Relaxed structures from a DFT study of CCCCC adsorbed on Al-terminated Al3Ta(110)

They can include metastable forms and reference structures, such as a clean host or a free molecule. Learned potentials proposed many of the starting structures, and made any amorphous part.

A slab (Al66C5Ta18), relaxed in rev-vdW-DF2 with the first 48 atoms held:
89
Lattice="10.8783 0 0 -2.7196 12.8247 0 0 0 25" pbc="T T F"
Al 1.36 2.138 6
Al 4.079 2.138 6
Al 6.799 2.138 6
Al 9.518 2.138 6
Al -1.36 6.412 6
Al 1.36 6.412 6
Al 4.079 6.412 6
Al 6.799 6.412 6
Al -1.36 10.687 6
Al 1.36 10.687 6
Al 4.079 10.687 6
Al 6.799 10.687 6
Al 0 0 7.36
Ta 2.72 0 7.36
Al 5.439 0 7.36
Ta 8.159 0 7.36
Ta 0 4.275 7.36
Al 2.72 4.275 7.36
Ta 5.439 4.275 7.36
Al 8.159 4.275 7.36
Al 0 8.55 7.36
Ta 2.72 8.55 7.36
Al 5.439 8.55 7.36
Ta 8.159 8.55 7.36
Al 1.36 2.138 8.72
Al 4.079 2.138 8.72
Al 6.799 2.138 8.72
Al 9.518 2.138 8.72
Al -1.36 6.412 8.72
Al 1.36 6.412 8.72
Al 4.079 6.412 8.72
Al 6.799 6.412 8.72
Al -1.36 10.687 8.72
Al 1.36 10.687 8.72
Al 4.079 10.687 8.72
Al 6.799 10.687 8.72
Ta 0 0 10.079
Al 2.72 0 10.079
Ta 5.439 0 10.079
Al 8.159 0 10.079
Al 0 4.275 10.079
Ta 2.72 4.275 10.079
Al 5.439 4.275 10.079
Ta 8.159 4.275 10.079
Ta 0 8.55 10.079
Al 2.72 8.55 10.079
Ta 5.439 8.55 10.079
Al 8.159 8.55 10.079
Al 1.35 2.142 11.43
Al 4.064 2.14 11.398
Al -1.352 6.428 11.426
Al 1.371 6.406 11.421
Al 4.067 6.405 11.45
Al 6.766 6.42 11.413
Al -1.365 10.681 11.405
Al 1.355 10.683 11.408
Al 4.075 10.694 11.414
Al 6.793 10.694 11.415
Al 6.784 2.15 11.485
Al 9.511 2.124 11.466
Al 8.018 4.336 12.719
Ta 8.144 0.015 12.8
Ta -0.044 4.269 12.842
Ta 5.356 4.279 12.815
Ta 2.716 8.552 12.785
Ta 8.15 8.552 12.794
Ta -0.013 12.803 12.773
Al 2.661 4.26 13.018
Al 0.001 8.561 12.979
Al 5.423 8.567 12.976
Al 2.689 12.792 12.987
Al 8.162 12.79 12.96
Al 4.002 2.101 14.028
Al 1.341 2.084 14.103
Al 1.319 6.451 14.077
Al 6.887 6.51 14.069
Al -1.372 10.675 14.052
Al 1.36 10.671 14.052
Al 4.072 10.701 14.068
Al 6.777 10.705 14.065
Al 6.717 2.019 14.24
Al -1.337 6.425 14.157
Al 3.949 6.451 14.157
Al 9.584 1.95 14.338
C 9.311 4.27 14.301
C 5.372 5.439 14.992
C 8.548 3.463 15.186
C 6.322 4.546 15.171
C 7.196 3.543 15.517

A slab (Al66C5Ta18), relaxed in rev-vdW-DF2 with the first 48 atoms held:
89
Lattice="10.8783 0 0 -2.7196 12.8247 0 0 0 25" pbc="T T F"
Al 1.36 2.138 6
Al 4.079 2.138 6
Al 6.799 2.138 6
Al 9.518 2.138 6
Al -1.36 6.412 6
Al 1.36 6.412 6
Al 4.079 6.412 6
Al 6.799 6.412 6
Al -1.36 10.687 6
Al 1.36 10.687 6
Al 4.079 10.687 6
Al 6.799 10.687 6
Al 0 0 7.36
Ta 2.72 0 7.36
Al 5.439 0 7.36
Ta 8.159 0 7.36
Ta 0 4.275 7.36
Al 2.72 4.275 7.36
Ta 5.439 4.275 7.36
Al 8.159 4.275 7.36
Al 0 8.55 7.36
Ta 2.72 8.55 7.36
Al 5.439 8.55 7.36
Ta 8.159 8.55 7.36
Al 1.36 2.138 8.72
Al 4.079 2.138 8.72
Al 6.799 2.138 8.72
Al 9.518 2.138 8.72
Al -1.36 6.412 8.72
Al 1.36 6.412 8.72
Al 4.079 6.412 8.72
Al 6.799 6.412 8.72
Al -1.36 10.687 8.72
Al 1.36 10.687 8.72
Al 4.079 10.687 8.72
Al 6.799 10.687 8.72
Ta 0 0 10.079
Al 2.72 0 10.079
Ta 5.439 0 10.079
Al 8.159 0 10.079
Al 0 4.275 10.079
Ta 2.72 4.275 10.079
Al 5.439 4.275 10.079
Ta 8.159 4.275 10.079
Ta 0 8.55 10.079
Al 2.72 8.55 10.079
Ta 5.439 8.55 10.079
Al 8.159 8.55 10.079
Al 1.369 2.127 11.434
Al 6.791 2.142 11.408
Al 9.519 2.137 11.407
Al -1.361 6.419 11.407
Al 1.357 6.413 11.406
Al 4.082 6.413 11.405
Al 6.799 6.421 11.408
Al -1.365 10.698 11.439
Al 1.352 10.697 11.418
Al 4.083 10.689 11.412
Al 4.072 2.132 11.465
Al 6.81 10.691 11.458
Ta 8.161 8.532 12.73
Ta 2.718 0.022 12.842
Ta -0.001 4.278 12.784
Ta 5.448 4.289 12.781
Ta 2.711 8.534 12.794
Ta 5.426 12.806 12.764
Al 2.727 4.302 12.923
Al 8.139 12.815 12.944
Al 5.447 0.009 12.986
Al 8.161 4.276 13.004
Al -0.014 8.563 13.009
Al 5.449 8.565 13.008
Al 6.865 2.123 14.045
Al 1.344 6.418 14.049
Al 6.812 6.421 14.044
Al 9.502 6.424 14.043
Al 4.036 10.693 14.05
Al 9.479 2.111 14.05
Al 1.243 2.238 14.089
Al 4.095 6.419 14.052
Al -1.38 10.664 14.15
Al 1.352 10.692 14.066
Al 4.258 2.234 14.157
Al 6.727 10.66 14.22
C 2.78 1.364 14.988
C 8.005 10.858 15.671
C 2.236 0.543 15.882
C -2.054 11.636 16.267
C -1.145 12.546 16.608

A slab (Al66C5Ta18), relaxed in rev-vdW-DF2 with the first 48 atoms held:
89
Lattice="10.8783 0 0 -2.7196 12.8247 0 0 0 25" pbc="T T F"
Al 1.36 2.138 6
Al 4.079 2.138 6
Al 6.799 2.138 6
Al 9.518 2.138 6
Al -1.36 6.412 6
Al 1.36 6.412 6
Al 4.079 6.412 6
Al 6.799 6.412 6
Al -1.36 10.687 6
Al 1.36 10.687 6
Al 4.079 10.687 6
Al 6.799 10.687 6
Al 0 0 7.36
Ta 2.72 0 7.36
Al 5.439 0 7.36
Ta 8.159 0 7.36
Ta 0 4.275 7.36
Al 2.72 4.275 7.36
Ta 5.439 4.275 7.36
Al 8.159 4.275 7.36
Al 0 8.55 7.36
Ta 2.72 8.55 7.36
Al 5.439 8.55 7.36
Ta 8.159 8.55 7.36
Al 1.36 2.138 8.72
Al 4.079 2.138 8.72
Al 6.799 2.138 8.72
Al 9.518 2.138 8.72
Al -1.36 6.412 8.72
Al 1.36 6.412 8.72
Al 4.079 6.412 8.72
Al 6.799 6.412 8.72
Al -1.36 10.687 8.72
Al 1.36 10.687 8.72
Al 4.079 10.687 8.72
Al 6.799 10.687 8.72
Ta 0 0 10.079
Al 2.72 0 10.079
Ta 5.439 0 10.079
Al 8.159 0 10.079
Al 0 4.275 10.079
Ta 2.72 4.275 10.079
Al 5.439 4.275 10.079
Ta 8.159 4.275 10.079
Ta 0 8.55 10.079
Al 2.72 8.55 10.079
Ta 5.439 8.55 10.079
Al 8.159 8.55 10.079
Al 1.351 2.137 11.415
Al 4.077 2.133 11.408
Al 6.802 2.14 11.411
Al 9.514 2.144 11.417
Al 4.082 6.424 11.358
Al 9.517 6.41 11.427
Al -1.353 10.686 11.412
Al 1.364 10.686 11.436
Al 4.078 10.681 11.443
Al 6.796 10.692 11.41
Al 1.367 6.417 11.471
Al 6.787 6.411 11.485
Ta 5.431 4.24 12.733
Ta 2.708 0.012 12.793
Ta -0.002 4.278 12.804
Ta 8.161 8.542 12.765
Ta 2.707 8.586 12.788
Ta 5.438 12.821 12.795
Al 5.459 8.552 12.932
Al 5.434 0.002 12.962
Al 10.869 0.004 13.004
Al 2.721 4.25 12.968
Al -0.023 8.558 12.973
Al 8.138 4.311 13.061
Al 9.507 2.143 14.047
Al 4.163 6.343 13.956
Al -1.409 10.67 14.045
Al 1.356 2.138 14.061
Al 4.081 2.141 14.056
Al 6.792 2.147 14.051
Al -1.35 6.428 14.077
Al 4.177 10.728 14.142
Al 6.823 10.657 14.052
Al 1.219 10.765 14.124
Al 1.375 6.38 14.24
Al 6.843 6.459 14.299
C 2.669 9.731 14.974
C 2.665 8.398 15.06
C 2.89 7.112 15.55
C 5.416 6.635 15.685
C 4.196 6.832 16.018

A slab (Al66C5Ta18), relaxed in rev-vdW-DF2 with the first 48 atoms held:
89
Lattice="10.8783 0 0 -2.7196 12.8247 0 0 0 25" pbc="T T F"
Al 1.36 2.138 6
Al 4.079 2.138 6
Al 6.799 2.138 6
Al 9.518 2.138 6
Al -1.36 6.412 6
Al 1.36 6.412 6
Al 4.079 6.412 6
Al 6.799 6.412 6
Al -1.36 10.687 6
Al 1.36 10.687 6
Al 4.079 10.687 6
Al 6.799 10.687 6
Al 0 0 7.36
Ta 2.72 0 7.36
Al 5.439 0 7.36
Ta 8.159 0 7.36
Ta 0 4.275 7.36
Al 2.72 4.275 7.36
Ta 5.439 4.275 7.36
Al 8.159 4.275 7.36
Al 0 8.55 7.36
Ta 2.72 8.55 7.36
Al 5.439 8.55 7.36
Ta 8.159 8.55 7.36
Al 1.36 2.138 8.72
Al 4.079 2.138 8.72
Al 6.799 2.138 8.72
Al 9.518 2.138 8.72
Al -1.36 6.412 8.72
Al 1.36 6.412 8.72
Al 4.079 6.412 8.72
Al 6.799 6.412 8.72
Al -1.36 10.687 8.72
Al 1.36 10.687 8.72
Al 4.079 10.687 8.72
Al 6.799 10.687 8.72
Ta 0 0 10.079
Al 2.72 0 10.079
Ta 5.439 0 10.079
Al 8.159 0 10.079
Al 0 4.275 10.079
Ta 2.72 4.275 10.079
Al 5.439 4.275 10.079
Ta 8.159 4.275 10.079
Ta 0 8.55 10.079
Al 2.72 8.55 10.079
Ta 5.439 8.55 10.079
Al 8.159 8.55 10.079
Al 4.076 2.136 11.409
Al 6.798 2.123 11.408
Al 9.513 2.134 11.424
Al 1.347 2.157 11.414
Al 4.089 6.406 11.442
Al 6.8 6.408 11.419
Al 9.519 6.386 11.421
Al -1.379 10.725 11.418
Al 6.779 10.692 11.427
Al 1.396 6.387 11.47
Al 1.381 10.719 11.481
Al 4.078 10.667 11.506
Al 0.104 8.557 12.619
Ta 2.668 0.023 12.795
Ta 8.145 0.006 12.781
Ta -0.008 4.325 12.826
Ta 5.44 4.254 12.775
Ta 2.772 8.483 12.773
Al 5.495 8.537 12.927
Ta 8.224 8.544 12.853
Al 10.822 0.029 12.994
Al 8.137 4.215 12.961
Al 2.721 4.27 12.96
Al 2.736 12.759 13.051
Al 4.073 2.119 14.049
Al 6.772 2.12 14.06
Al 9.502 2.15 14.079
Al 1.322 2.153 14.071
Al 6.857 6.364 14.088
Al 9.451 6.355 14.141
Al 6.706 10.722 14.099
Al -1.501 10.758 14.136
Al 4.299 6.27 14.175
Al 1.262 6.398 14.337
C -1.046 8.608 14.275
Al 3.978 10.447 14.321
Al 1.205 11.092 14.342
C 0.264 8.241 14.672
C 1.376 9.218 14.838
C 2.937 7.378 14.879
C 2.719 8.773 15.039
